Relaxed structures from a DFT study of Ge on Al's site in ScAl7N8 (Cm)

They can include metastable forms and reference structures, such as a clean host or a free molecule. Learned potentials proposed many of the starting structures, and made any amorphous part.

A periodic cell (Al27GeN32Sc4, net moment 1 μB), relaxed in DD-RSH-CAM:
64
Lattice="-5.0116 6.3218 5.4805 5.0116 6.3218 -5.4805 -5.0257 6.3218 -5.484" pbc="T T T"
Al 0.031 11.04 -8.198
N -0.647 9.487 -7.406
Al -2.529 9.485 -7.321
Al -2.447 12.644 -7.308
N -0.537 12.64 -7.304
Al -2.527 15.812 -7.326
N -3.007 6.346 -5.493
Ge 0.052 6.501 -5.507
Sc -0.001 9.414 -5.481
Al -5.004 9.493 -5.477
N -3.066 9.498 -5.473
N 2.075 9.482 -5.483
Sc -5.025 12.644 -5.458
N -2.957 12.65 -5.483
N -3.014 15.822 -5.459
N 2.152 6.292 -5.45
Al -4.974 15.805 -5.431
Al -2.569 7.91 -4.509
Al 2.586 7.934 -4.53
N -5.577 8.006 -4.491
N -5.614 10.964 -4.514
Al -2.462 11.076 -4.547
N -0.58 11.131 -4.518
Al -2.461 14.214 -4.543
N -5.601 14.319 -4.487
N -5.568 17.278 -4.471
N -0.719 7.869 -4.356
Al -5.004 11.012 -2.764
Al 0.018 11.075 -2.751
N -3.065 4.739 -2.727
Al 0.033 4.802 -2.742
N 1.935 4.759 -2.724
Al -5.004 7.921 -2.717
N -3.115 7.921 -2.684
Al 0.01 7.902 -2.669
N 1.927 7.892 -2.727
N -3.086 11.049 -2.728
Al -4.997 14.244 -2.714
N -3.079 14.234 -2.732
N -0.608 12.65 -1.968
N -0.526 3.179 -1.862
N -0.625 6.326 -1.9
N -5.655 9.48 -1.925
N -5.625 12.595 -1.919
Al -2.483 12.643 -1.866
Al -2.438 3.162 -1.832
Al -2.514 6.33 -1.826
Al -2.444 9.488 -1.809
N -0.527 9.503 -1.784
Al -7.521 12.638 -1.848
Al -4.991 6.318 0.029
N -3.035 6.324 0.025
Sc -5.029 9.523 -0.003
N -2.965 9.487 0.013
Sc -0.067 12.635 -0.005
Al -2.469 4.726 0.942
Al -2.461 7.92 0.947
Al -7.494 11.126 0.929
N -5.571 11.277 0.933
N -5.592 7.836 0.963
Al -2.417 11.018 0.969
N -3.098 4.74 2.745
Al -4.983 7.893 2.724
N -3.085 7.901 2.748

A periodic cell (Al27GeN32Sc4, charge -2, atomic moments summing to 0.5 μB), relaxed in r2SCAN:
64
Lattice="-5.0116 6.3218 5.4805 5.0116 6.3218 -5.4805 -5.0257 6.3218 -5.484" pbc="T T T"
Al 0.01 11.042 -8.165
N -0.68 9.483 -7.422
Al -2.543 9.486 -7.335
Al -2.468 12.65 -7.315
N -0.562 12.652 -7.305
Al -2.542 15.806 -7.339
N 2.618 6.332 -5.461
Sc 0.004 9.325 -5.501
Al -4.966 9.475 -5.459
N -3.043 9.482 -5.48
N 2.093 9.465 -5.474
N -2.946 12.645 -5.484
Al -4.986 15.81 -5.48
N -3.072 15.793 -5.503
Sc -5.024 12.654 -5.418
Al -2.449 11.062 -4.562
N -0.577 11.106 -4.566
Al -2.439 14.238 -4.575
Al -2.574 7.854 -4.525
Al 2.663 7.936 -4.529
N -5.612 10.936 -4.545
N -5.617 14.363 -4.534
N -5.5 17.252 -4.45
N -0.742 7.809 -4.382
N -5.493 8.043 -4.432
Al -5.031 11.042 -2.776
Al 0.014 11.049 -2.804
N -3.069 14.244 -2.766
Al -5.013 14.258 -2.752
N -3.129 4.735 -2.65
Al -0.002 4.75 -2.682
N 1.924 4.768 -2.736
Al -4.989 7.942 -2.673
N -3.104 7.917 -2.666
Al -0.003 7.866 -2.712
N 1.921 7.883 -2.75
N -3.091 11.065 -2.743
N -5.775 12.647 -2.215
N -0.563 12.64 -2.07
N -0.618 6.32 -1.859
N -5.684 9.509 -1.933
Al -7.588 12.64 -1.899
Al -2.437 12.659 -1.867
N -0.525 3.126 -1.785
Al -2.437 3.154 -1.823
Al -2.506 6.321 -1.814
Al -2.453 9.501 -1.816
N -0.543 9.496 -1.83
Ge -4.896 12.749 -0.247
Al -4.989 6.318 0.015
N -3.035 6.329 0.032
N -2.925 9.522 0.011
Sc -5.026 9.657 0.015
N -8.041 12.632 -0.046
Sc -0.159 12.652 -0.033
Al -2.465 4.717 0.931
N -5.576 7.848 0.905
Al -2.468 7.941 0.939
Al -7.6 11.078 0.967
Al -2.361 11.051 0.956
N -5.814 11 1.199
N -3.125 4.708 2.713
Al -5.002 7.916 2.679
N -3.127 7.937 2.721
